Relaxed structures from a DFT study of interstitial H near the interface of amorphous Al2O3 on amorphous In3GaZn2O8

They can include metastable forms and reference structures, such as a clean host or a free molecule. Learned potentials proposed many of the starting structures, and made any amorphous part.

A periodic cell (Al52Ga10HIn30O158Zn20, charge -1), relaxed in r2SCAN:
271
Lattice="11 0 0 0 11 0 0 0 26.1985" pbc="T T T"
O 5.168 6.852 0.108
O 0.546 10.225 0.094
In 8.275 3.555 0.25
H 8.365 10.793 0.276
In 2.458 3.651 0.562
Zn 3.555 0.346 0.738
O 9.209 5.244 0.911
Zn 6.828 10.893 0.936
Ga 5.579 5.153 0.952
O 7.029 8.854 0.979
O 5.95 3.213 1.1
In 3.334 7.397 1.087
O 1.243 7.79 1.141
In 9.079 9.151 1.18
O 3.728 5.119 1.451
In 0.071 6.059 1.458
Zn 10.963 2.443 1.58
O 9.099 2.307 1.677
O 3.23 9.688 1.697
O 3.275 2.024 1.92
Zn 1.272 9.795 1.91
O 0.965 3.981 2.263
O 9.445 7.478 2.436
O 5.741 0.084 2.536
O 0.8 0.845 2.566
O 6.444 5.732 2.603
Zn 8.385 5.749 2.61
In 5.342 2.134 2.747
O 8.813 10.463 2.821
O 3.931 7.275 3.103
Zn 4.073 5.145 3.391
Ga 2.305 1.556 3.468
Zn 8.828 2.75 3.507
In 4.269 9.492 3.514
Ga 10.33 0.117 3.577
O 0.577 6.531 3.629
O 0.267 9.469 3.646
O 7.136 1.965 3.943
O 9.381 4.551 3.964
Ga 10.186 7.756 4.129
O 4.704 3.504 4.186
In 7.223 10.693 4.246
O 3.404 0.323 4.324
In 0.61 4.438 4.294
Zn 2.328 7.128 4.281
O 6.075 8.942 4.327
In 6.377 6.897 4.531
O 10.021 1.556 4.637
O 2.647 5.292 4.814
O 1.748 2.6 4.89
O 8.503 7.168 5.036
O 2.966 8.691 5.225
Zn 1.221 9.501 5.366
In 6.283 2.873 5.625
O 6.814 4.998 5.631
O 8.797 10.196 5.697
O 10.835 8.128 5.906
Zn 4.247 0.505 6.048
O 6.285 0.527 6.012
In 8.92 5.043 6.014
In 3.117 3.903 6.19
O 0.069 4.859 6.279
O 5.151 6.922 6.275
In 9.144 1.092 6.499
Zn 1.164 1.599 6.518
O 4.474 2.385 6.615
O 8.109 2.987 6.755
In 8.853 8.422 6.874
O 1.219 10.664 6.862
Zn 0.373 6.583 7.043
In 3.898 8.264 7.123
Zn 5.859 5.475 7.303
O 10.625 1.936 7.576
O 4.278 10.311 7.627
O 2.094 2.87 7.736
O 9.35 6.441 7.653
O 1.775 7.764 7.872
O 7.15 8.76 8.048
In 6.408 10.774 8.012
O 4.165 4.727 8.08
Ga 0.927 9.479 8.207
O 8.328 0.584 8.401
In 3.97 2.566 8.705
O 10.171 9.179 8.803
O 5.925 1.733 8.911
In 7.763 2.788 8.86
O 6.824 4.835 8.908
In 0.376 3.037 9.116
Zn 8.635 5.609 9.246
O 4.355 8.049 9.259
O 9.439 3.861 9.705
Zn 2.288 7.503 9.808
O 1.787 9.673 9.845
In 3.92 10.127 9.867
O 3.226 1.102 10.011
In 4.833 5.207 10.047
In 6.555 8.2 9.977
In 9.273 0.073 10.155
O 6.036 10.251 10.223
Ga 10.165 8.058 10.342
O 10.827 1.377 10.433
O 1.851 3.74 10.393
O 8.51 7.207 10.416
O 0.536 6.908 10.617
Zn 1.467 0.45 10.685
O 4.635 3.256 10.724
Zn 5.953 1.628 10.915
O 7.949 1.661 10.885
O 3.209 6.307 11.055
O 6.021 6.487 11.165
O 9.858 9.523 11.52
Ga 3.01 2.742 11.574
In 9.261 2.921 11.845
In 1.443 5.308 11.841
O 3.72 9.533 12.008
Zn 7.895 6.359 12.133
O 2.101 1.29 12.34
In 4.485 7.478 12.295
O 10.868 3.985 12.411
O 7.96 4.504 12.572
O 6.256 8.586 12.633
O 5.284 1.244 12.681
Zn 5.521 10.36 12.749
O 2.905 4.074 12.858
O 10.03 1.405 13.326
Ga 9.927 8.963 13.296
O 8.703 7.561 13.481
Ga 0.849 1.44 13.636
O 0.632 8.38 13.722
In 2.463 9.474 13.655
O 0.908 5.667 13.993
O 3.411 7.524 14.008
Al 10.97 4.216 14.135
Ga 5.881 2.058 14.193
O 5.68 3.903 14.23
Al 7.537 4.202 14.261
Zn 3.842 4.491 14.379
O 7.694 2.402 14.461
In 7.13 8.508 14.553
O 6.359 10.46 14.635
O 1.317 10.945 14.601
O 0.946 2.894 14.759
O 9.417 9.918 14.817
Al 0.761 7.086 14.934
O 9.445 4.497 14.977
In 9.146 1.08 15.224
O 7.28 5.686 15.335
O 3.07 9.382 15.719
O 10.213 7.239 15.838
O 5.238 1.568 15.918
O 4.052 5.761 15.915
Al 8.975 5.954 15.922
Al 3.645 7.632 15.858
O 5.627 7.663 15.916
O 1.927 6.886 16.207
Al 6.151 0.061 16.258
O 3.004 3.534 16.325
Al 9.77 8.943 16.297
Al 1.823 10.515 16.299
Al 5.777 5.833 16.382
Al 1.235 2.656 16.526
O 8.08 8.446 16.596
O 10.398 2.073 16.705
Al 2.389 5.216 16.733
O 7.829 0.384 16.78
O 2.042 1.143 16.895
Al 4.529 2.845 16.974
O 0.281 9.693 16.955
O 0.655 4.333 17.081
O 5.734 4.158 17.225
O 5.501 9.841 17.336
Al 9.776 3.574 17.43
O 8.886 5.146 17.494
Al 6.53 8.275 17.459
O 8.044 2.862 17.809
O 3.88 7.76 17.866
O 6.625 6.39 17.956
Al 7.277 4.438 18.099
O 2.569 10.242 18.189
Al 7.897 1.21 18.345
Al 4.099 9.435 18.321
O 4.177 1.988 18.457
O 2.564 5.349 18.489
Al 2.504 1.117 18.743
Al 0.851 9.6 18.699
O 1.415 2.591 18.82
Al 2.81 6.994 19.045
Al 1.114 4.396 19.087
O 6.454 0.602 19.161
O 10.164 3.496 19.226
O 1.369 7.982 19.209
O 6.839 8.562 19.201
O 10.175 9.085 19.308
O 9.316 0.872 19.359
O 0.789 0.229 19.546
Al 10.866 1.858 19.537
O 0.015 5.746 19.478
Al 7.208 6.858 19.663
O 7.535 4.675 19.857
Al 10.672 7.433 19.931
Al 5.026 1.485 19.964
Al 9.42 5.043 20.021
O 8.908 6.814 20.047
O 4.528 9.521 20.041
Al 6.323 9.961 20.279
Al 9.457 10.349 20.271
O 3.303 0.878 20.449
O 3.533 6.779 20.647
O 5.876 2.823 20.906
O 1.822 4.325 20.884
O 6.005 6.338 20.857
O 7.94 10.194 21.057
Al 6.161 4.594 21.236
O 0.385 1.929 21.282
O 5.564 0.356 21.409
Al 0.941 0.219 21.465
O 2.005 9.813 21.502
Al 3.757 10.371 21.488
Al 2.93 5.473 21.645
O 0.144 7.427 21.641
O 9.776 4.705 21.745
Al 4.939 7.477 21.75
O 10.386 10.441 21.744
O 6.162 8.766 21.934
Al 1.34 3.117 22.078
Al 6.429 1.694 22.23
O 4.358 4.554 22.196
Al 1.685 8.191 22.4
O 8.124 2.153 22.645
Al 0.15 5.815 22.591
O 3.597 8.44 22.609
Al 7.547 9.526 22.634
O 7.157 4.761 22.769
O 1.95 6.362 22.802
O 2.747 2.414 22.92
Al 8.714 3.869 22.887
O 0.718 4.128 23.322
O 3.973 10.901 23.325
O 1.044 0.43 23.42
Al 10.435 10.008 23.438
Al 4.11 3.364 23.472
O 5.125 6.688 23.499
O 8.958 8.888 23.468
O 5.504 2.293 23.63
O 7.044 10.978 23.638
Al 2.668 0.904 23.84
O 0.703 8.814 23.851
O 10.173 6.059 24.038
Al 6.503 5.755 24.106
Al 8.345 1.232 24.209
Al 4.09 7.959 24.243
Al 5.391 10.787 24.384
O 9.84 0.368 24.497
O 9.319 3.594 24.52
Al 9.247 7.428 24.507
O 7.515 7.069 24.815
O 5.386 9.078 24.85
Al 10.977 4.176 24.91
O 3.987 3.418 25.245
Al 0.536 0.764 25.305
O 2.74 8.066 25.33
O 6.434 4.592 25.432
O 2.384 0.944 25.531
O 7.398 1.971 25.453
Al 5.681 2.597 25.538
Al 0.936 8.537 25.639
O 0.381 2.51 25.815
O 5.231 0.723 25.887
Al 6.39 8.008 25.869
O 10.108 8.059 25.887
O 1.046 5.08 26.001

A periodic cell (Al52Ga10HIn30O158Zn20, charge -1), relaxed in r2SCAN:
271
Lattice="11 0 0 0 11 0 0 0 26.1985" pbc="T T T"
O 0.751 10.262 0.031
In 8.454 3.473 0.262
O 7.405 9.406 0.312
In 2.617 3.532 0.517
Zn 3.446 0.237 0.558
O 5.521 7.033 0.588
Zn 6.824 0.217 0.818
O 9.39 5.195 0.955
Ga 5.714 5.147 1.073
In 3.446 7.386 1.098
O 1.27 7.742 1.131
O 5.959 3.164 1.174
In 9.207 9.03 1.241
O 3.817 5.109 1.424
In 0.283 5.901 1.473
Zn 0.023 2.437 1.563
O 9.147 2.283 1.783
O 3.236 9.618 1.78
O 3.307 1.926 1.929
Zn 1.299 9.752 1.912
O 1.059 3.924 2.308
O 5.84 0.051 2.503
O 9.322 7.451 2.528
O 0.821 0.804 2.553
Zn 8.493 5.631 2.627
O 8.822 10.545 2.598
O 6.57 5.585 2.746
In 5.309 2.073 2.782
O 3.937 7.186 3.159
Zn 4.032 5.097 3.387
Ga 10.319 0.11 3.506
Ga 2.326 1.497 3.462
Zn 8.817 2.73 3.58
O 0.564 6.486 3.627
O 0.206 9.432 3.617
In 4.287 9.431 3.552
O 7.128 1.931 3.971
O 9.429 4.499 4.038
O 4.673 3.475 4.229
Ga 10.171 7.691 4.163
O 6.147 8.867 4.217
In 7.237 10.665 4.187
O 3.471 0.3 4.323
In 0.62 4.376 4.343
Zn 2.321 7.087 4.294
In 6.411 6.824 4.543
O 10.024 1.493 4.635
O 2.617 5.253 4.845
O 1.761 2.53 4.894
O 8.519 7.096 5.111
O 2.96 8.663 5.232
Zn 1.2 9.464 5.326
In 6.3 2.839 5.647
O 8.815 10.135 5.609
O 6.826 4.944 5.695
O 10.856 8.082 5.913
O 6.306 0.448 6.006
Zn 4.271 0.46 6.058
In 8.934 5.006 6.075
In 3.16 3.827 6.154
O 0.078 4.804 6.337
O 5.189 6.923 6.291
In 9.155 1.019 6.488
Zn 1.185 1.54 6.521
O 4.51 2.329 6.642
O 8.14 2.927 6.763
O 1.24 10.609 6.836
In 8.862 8.39 6.88
Zn 0.39 6.539 7.072
In 3.893 8.228 7.133
Zn 5.857 5.459 7.329
O 10.645 1.836 7.589
O 4.278 10.275 7.639
O 2.112 2.83 7.72
O 9.383 6.423 7.698
O 1.79 7.73 7.883
In 6.408 10.743 8.016
O 4.174 4.701 8.093
O 7.167 8.736 8.056
Ga 0.942 9.446 8.194
O 8.334 0.533 8.388
In 3.979 2.554 8.715
O 10.184 9.157 8.79
O 5.934 1.706 8.916
In 7.773 2.757 8.857
O 6.838 4.808 8.931
In 0.389 3.015 9.081
Zn 8.642 5.585 9.272
O 4.359 8.025 9.273
O 9.457 3.833 9.69
Zn 2.3 7.482 9.816
O 1.792 9.661 9.835
In 3.923 10.112 9.866
O 3.231 1.091 10.021
In 6.561 8.184 9.98
In 9.293 0.061 10.14
In 4.849 5.188 10.062
O 6.037 10.232 10.223
Ga 10.172 8.04 10.331
O 10.833 1.376 10.44
O 1.851 3.713 10.383
O 8.516 7.195 10.426
O 0.547 6.897 10.622
Zn 1.465 0.433 10.674
O 4.643 3.238 10.733
Zn 5.965 1.609 10.913
O 7.96 1.645 10.87
O 3.217 6.286 11.069
O 6.023 6.483 11.181
O 9.867 9.512 11.505
Ga 3.011 2.711 11.564
In 9.273 2.916 11.821
In 1.449 5.285 11.832
O 3.715 9.536 12.005
Zn 7.898 6.352 12.139
O 2.097 1.264 12.341
In 4.481 7.483 12.294
O 10.858 4.005 12.41
O 7.956 4.491 12.551
O 6.246 8.594 12.641
O 5.285 1.243 12.679
Zn 5.51 10.362 12.759
O 2.89 4.039 12.854
O 10.012 1.405 13.308
Ga 9.92 8.964 13.282
O 8.698 7.564 13.48
Ga 0.83 1.44 13.618
In 2.445 9.492 13.64
O 0.622 8.38 13.712
O 0.931 5.656 14.022
O 3.393 7.546 13.999
Al 10.96 4.224 14.135
Ga 5.884 2.066 14.183
O 5.681 3.912 14.213
Al 7.54 4.215 14.246
Zn 3.847 4.497 14.349
O 7.691 2.417 14.47
In 7.13 8.525 14.55
O 6.355 10.475 14.65
O 1.282 10.947 14.594
O 0.91 2.882 14.753
O 9.403 9.926 14.798
O 9.425 4.522 14.949
Al 0.752 7.094 14.93
In 9.138 1.087 15.213
O 7.27 5.716 15.31
O 3.049 9.404 15.709
O 10.204 7.26 15.836
Al 3.636 7.658 15.84
O 5.238 1.589 15.907
O 4.043 5.78 15.882
Al 8.966 5.969 15.905
O 5.614 7.7 15.908
O 1.914 6.906 16.214
Al 6.146 0.085 16.27
O 2.992 3.541 16.28
Al 9.758 8.967 16.287
Al 1.803 10.532 16.286
Al 5.77 5.869 16.36
Al 1.204 2.656 16.518
O 8.071 8.483 16.595
O 10.366 2.078 16.71
Al 2.363 5.207 16.67
O 7.828 0.409 16.791
O 2.039 1.157 16.88
Al 4.532 2.886 16.935
O 0.617 4.335 17.046
O 0.25 9.746 16.956
O 5.736 4.197 17.198
Al 9.764 3.585 17.446
O 5.479 9.872 17.359
O 8.871 5.159 17.476
Al 6.525 8.306 17.456
O 3.844 7.792 17.825
O 8.031 2.889 17.859
O 6.616 6.438 17.932
Al 7.263 4.474 18.097
O 2.564 10.278 18.209
Al 4.075 9.444 18.329
Al 7.92 1.227 18.359
O 4.2 2.046 18.426
O 2.524 5.34 18.422
Al 2.521 1.158 18.718
Al 0.797 9.672 18.703
O 1.404 2.605 18.792
Al 2.669 7.013 18.883
Al 1.083 4.412 19.073
O 1.282 8.032 19.122
O 6.467 0.607 19.159
O 10.176 3.527 19.242
O 6.827 8.6 19.204
O 10.134 9.153 19.342
O 9.317 0.916 19.416
O 0.005 5.788 19.465
O 0.791 0.252 19.6
Al 10.886 1.879 19.58
Al 7.199 6.872 19.656
O 7.499 4.783 19.849
Al 5.072 1.571 19.932
Al 10.647 7.484 19.925
Al 9.413 5.095 20.025
O 8.901 6.864 20.038
O 4.502 9.421 20.111
Al 6.374 10.015 20.297
O 3.349 0.941 20.385
Al 9.463 10.402 20.351
O 3.394 6.86 20.474
O 1.819 4.352 20.841
O 5.896 6.443 20.789
O 5.923 2.86 20.908
O 7.947 10.247 21.143
Al 6.096 4.692 21.247
Al 4.779 7.814 21.229
O 0.441 1.956 21.308
O 5.551 0.392 21.373
Al 2.939 5.539 21.534
Al 3.781 10.567 21.495
Al 0.956 0.245 21.579
O 0.162 7.466 21.626
O 2.084 9.87 21.564
O 9.738 4.758 21.747
O 10.417 10.444 21.817
O 6.133 8.791 21.868
Al 1.404 3.163 22.08
O 4.375 4.644 22.055
Al 6.404 1.712 22.278
Al 1.727 8.191 22.387
Al 0.168 5.82 22.583
O 3.643 8.268 22.589
O 8.133 2.109 22.709
O 1.955 6.336 22.744
Al 7.449 9.518 22.694
O 7.142 4.8 22.75
O 2.855 2.591 22.937
Al 8.674 3.86 22.851
O 3.953 0.076 23.273
O 0.66 4.108 23.296
O 8.897 8.796 23.432
O 1.116 0.575 23.481
Al 4.218 3.589 23.485
Al 10.36 9.862 23.463
O 5.626 2.511 23.645
O 6.911 10.956 23.681
O 0.765 8.831 23.835
Al 2.715 1.131 23.934
O 10.329 6.121 24.096
O 5.027 6.257 24.051
Al 8.279 1.078 24.215
Al 6.606 5.641 24.246
Al 4.12 7.712 24.189
O 9.788 0.211 24.515
O 9.214 3.811 24.496
Al 9.284 7.401 24.536
Al 5.12 10.635 24.555
O 5.439 8.889 24.678
Al 10.935 4.18 24.89
O 7.6 6.989 24.893
O 4.13 3.541 25.25
Al 0.475 0.818 25.258
O 2.784 7.848 25.318
H 3.585 10.196 25.444
O 2.271 1.466 25.601
O 7.526 1.761 25.64
Al 5.755 2.652 25.57
O 6.651 4.504 25.595
Al 1.048 8.523 25.616
O 10.937 2.455 25.781
Al 6.51 8.082 25.82
O 10.171 8.167 25.838
O 5.243 0.868 25.858
O 1.142 4.884 25.991

A periodic cell (Al52Ga10HIn30O158Zn20, net moment 1 μB), relaxed in r2SCAN:
271
Lattice="11 0 0 0 11 0 0 0 26.1985" pbc="T T T"
O 0.298 10.056 0.204
In 8.148 3.544 0.295
O 7.493 9.417 0.296
O 5.384 7.097 0.358
In 2.515 3.734 0.649
Zn 6.734 0.137 0.725
Zn 3.512 0.336 0.755
O 9.189 5.077 1.049
Ga 5.653 5.273 0.979
O 5.967 3.221 1.095
In 3.385 7.454 1.115
O 1.252 7.718 1.142
In 9.389 9.121 1.093
O 3.798 5.21 1.412
In 0.049 5.996 1.433
O 9.153 2.225 1.726
Zn 0.116 2.306 1.684
O 3.227 9.67 1.725
H 8.921 1.258 1.82
O 3.249 2.027 1.898
Zn 1.286 9.754 1.974
O 0.975 3.943 2.272
O 5.809 0.134 2.407
O 9.418 7.479 2.396
O 8.899 10.704 2.468
O 0.839 0.731 2.662
O 6.463 5.715 2.656
Zn 8.39 5.743 2.701
In 5.303 2.145 2.757
O 3.929 7.276 3.14
Zn 4.156 5.216 3.422
Ga 2.335 1.519 3.505
Zn 8.86 2.816 3.637
O 0.573 6.489 3.597
O 0.212 9.377 3.632
In 4.259 9.46 3.563
Ga 10.242 10.986 3.758
O 7.16 2 3.88
O 9.426 4.58 4.002
Ga 10.197 7.692 4.12
O 6.166 8.947 4.139
In 7.224 10.75 4.11
O 4.738 3.543 4.165
O 3.594 0.387 4.269
In 0.662 4.421 4.327
Zn 2.314 7.114 4.303
O 10.074 1.608 4.593
In 6.423 6.924 4.578
O 2.671 5.287 4.811
O 1.799 2.587 4.903
O 8.54 7.181 5.023
O 2.954 8.717 5.212
Zn 1.19 9.459 5.39
O 8.994 10.261 5.351
In 6.309 2.909 5.603
O 6.858 5.027 5.643
O 10.856 8.081 5.906
O 6.4 0.509 5.969
Zn 4.336 0.523 6.05
In 8.964 5.021 6.083
In 3.138 3.929 6.235
O 0.119 4.856 6.3
O 5.155 6.949 6.258
In 9.168 1.109 6.462
Zn 1.199 1.598 6.542
O 4.525 2.398 6.597
O 8.127 2.992 6.727
O 1.158 10.662 6.849
In 8.926 8.43 6.85
Zn 0.408 6.563 7.104
In 3.894 8.271 7.138
Zn 5.877 5.502 7.309
O 10.628 2.03 7.511
O 4.313 10.319 7.599
O 9.385 6.437 7.666
O 2.138 2.842 7.753
O 1.801 7.772 7.875
O 7.199 8.762 7.944
In 6.44 10.774 8.005
O 4.185 4.732 8.066
Ga 0.949 9.486 8.228
O 8.385 0.55 8.341
In 4.013 2.546 8.706
In 7.793 2.791 8.848
O 10.187 9.16 8.784
O 5.966 1.722 8.902
O 6.846 4.837 8.895
In 0.392 3.03 9.121
O 4.401 8.044 9.24
Zn 8.658 5.602 9.264
O 9.454 3.855 9.716
Zn 2.29 7.509 9.828
O 1.827 9.657 9.848
In 6.587 8.166 9.9
In 3.969 10.114 9.882
O 3.269 1.081 10.005
In 4.832 5.213 10.048
In 9.278 0.063 10.154
O 6.101 10.214 10.172
Ga 10.173 8.051 10.342
O 10.861 1.341 10.377
O 1.855 3.746 10.4
O 8.517 7.205 10.408
O 0.54 6.894 10.61
Zn 1.505 0.443 10.68
O 4.649 3.254 10.713
Zn 5.976 1.641 10.918
O 7.97 1.665 10.855
O 3.216 6.316 11.056
O 6.037 6.489 11.154
O 9.878 9.512 11.517
Ga 3.02 2.755 11.574
In 9.249 2.93 11.863
In 1.44 5.309 11.857
O 3.743 9.53 12.007
Zn 7.882 6.373 12.142
O 2.113 1.3 12.329
In 4.508 7.473 12.3
O 10.857 3.988 12.438
O 7.983 4.521 12.621
O 5.306 1.234 12.672
O 6.265 8.577 12.659
Zn 5.527 10.348 12.775
O 2.92 4.088 12.852
O 10.027 1.39 13.308
Ga 9.929 8.952 13.294
O 8.71 7.549 13.494
Ga 0.848 1.434 13.617
In 2.466 9.458 13.646
O 0.632 8.371 13.729
O 0.904 5.66 14.014
O 3.411 7.519 14.003
Ga 5.882 2.041 14.196
O 5.672 3.888 14.242
Al 10.967 4.21 14.166
Al 7.511 4.191 14.287
Zn 3.834 4.482 14.391
O 7.697 2.394 14.459
In 7.141 8.511 14.566
O 6.352 10.461 14.645
O 1.32 10.937 14.581
O 0.952 2.878 14.748
O 9.401 9.905 14.816
Al 0.755 7.084 14.947
O 9.474 4.453 15.104
In 9.147 1.063 15.214
O 7.284 5.67 15.364
O 3.075 9.38 15.719
O 5.233 1.565 15.921
O 4.043 5.764 15.916
O 10.211 7.238 15.856
Al 3.639 7.629 15.852
O 5.621 7.663 15.923
Al 8.968 5.966 15.966
O 1.923 6.892 16.219
Al 6.138 0.057 16.265
O 3.003 3.536 16.312
Al 9.761 8.94 16.303
Al 1.823 10.513 16.278
Al 5.763 5.839 16.39
Al 1.241 2.647 16.512
O 8.075 8.431 16.612
O 10.405 2.049 16.695
Al 2.383 5.215 16.732
O 7.82 0.373 16.776
O 2.062 1.14 16.873
O 0.282 9.691 16.934
Al 4.525 2.85 16.964
O 0.657 4.33 17.052
O 5.717 4.166 17.226
Al 9.767 3.591 17.332
O 5.49 9.839 17.349
Al 6.516 8.273 17.467
O 8.881 5.175 17.552
O 8.032 2.875 17.753
O 3.868 7.748 17.885
O 6.601 6.395 17.968
Al 7.259 4.439 18.091
O 2.557 10.245 18.188
Al 7.878 1.231 18.318
Al 4.078 9.425 18.315
O 4.172 2.01 18.455
O 2.546 5.333 18.495
Al 2.508 1.126 18.713
Al 0.835 9.589 18.67
O 1.409 2.58 18.798
O 10.165 3.492 19.145
Al 1.079 4.382 19.06
Al 2.784 6.979 19.053
O 6.436 0.631 19.155
O 1.355 7.989 19.227
O 6.807 8.565 19.217
O 9.284 0.872 19.337
O 10.141 9.072 19.263
O 0.007 5.754 19.443
O 0.75 0.212 19.513
Al 10.838 1.852 19.478
Al 7.18 6.861 19.671
O 7.502 4.665 19.85
Al 9.402 5.027 19.925
Al 10.64 7.428 19.91
Al 5.016 1.521 19.966
O 8.883 6.8 20.037
O 4.498 9.53 20.045
Al 9.408 10.334 20.221
Al 6.287 9.988 20.261
O 3.278 0.907 20.43
O 3.484 6.753 20.675
O 5.854 2.843 20.943
O 1.763 4.305 20.911
O 5.981 6.343 20.884
O 7.9 10.199 21.037
O 0.346 1.897 21.244
Al 6.192 4.598 21.24
Al 0.872 0.193 21.393
O 5.542 0.387 21.406
Al 3.71 10.422 21.44
O 1.969 9.827 21.511
O 9.806 4.619 21.618
O 0.093 7.422 21.632
Al 2.876 5.448 21.674
Al 4.893 7.483 21.75
O 10.332 10.407 21.705
O 6.105 8.787 21.979
Al 1.267 3.081 22.075
Al 6.456 1.707 22.247
O 4.294 4.541 22.259
Al 1.634 8.161 22.379
Al 0.055 5.753 22.521
O 3.513 8.396 22.607
Al 7.51 9.569 22.624
O 8.113 2.266 22.69
O 7.155 4.811 22.791
O 1.833 6.299 22.822
O 2.649 2.368 22.986
Al 8.791 4.064 22.964
O 3.894 10.909 23.267
O 0.893 0.39 23.434
O 0.564 4.018 23.351
Al 10.4 10 23.402
Al 4.048 3.312 23.479
O 8.921 8.894 23.45
O 7.017 0.062 23.594
O 5.074 6.71 23.559
O 5.503 2.299 23.669
Al 2.538 0.811 23.84
O 9.755 5.89 23.754
O 0.673 8.793 23.86
Al 6.469 5.793 24.102
Al 8.392 1.369 24.224
Al 4.057 8.017 24.223
Al 5.337 10.858 24.284
Al 9.179 7.38 24.396
O 9.736 0.278 24.58
O 9.263 3.384 24.613
O 7.469 7.104 24.802
O 5.316 9.161 24.826
Al 10.996 3.816 24.985
Al 0.436 0.584 25.348
O 3.921 3.368 25.266
O 2.736 8.005 25.345
O 6.4 4.63 25.445
O 2.261 0.62 25.53
Al 5.592 2.585 25.557
Al 0.927 8.387 25.619
O 7.386 1.766 25.653
O 5.098 0.764 25.811
O 10.167 7.76 25.799
Al 6.479 8.211 25.782
O 0.325 2.288 25.904
O 0.949 4.924 25.976
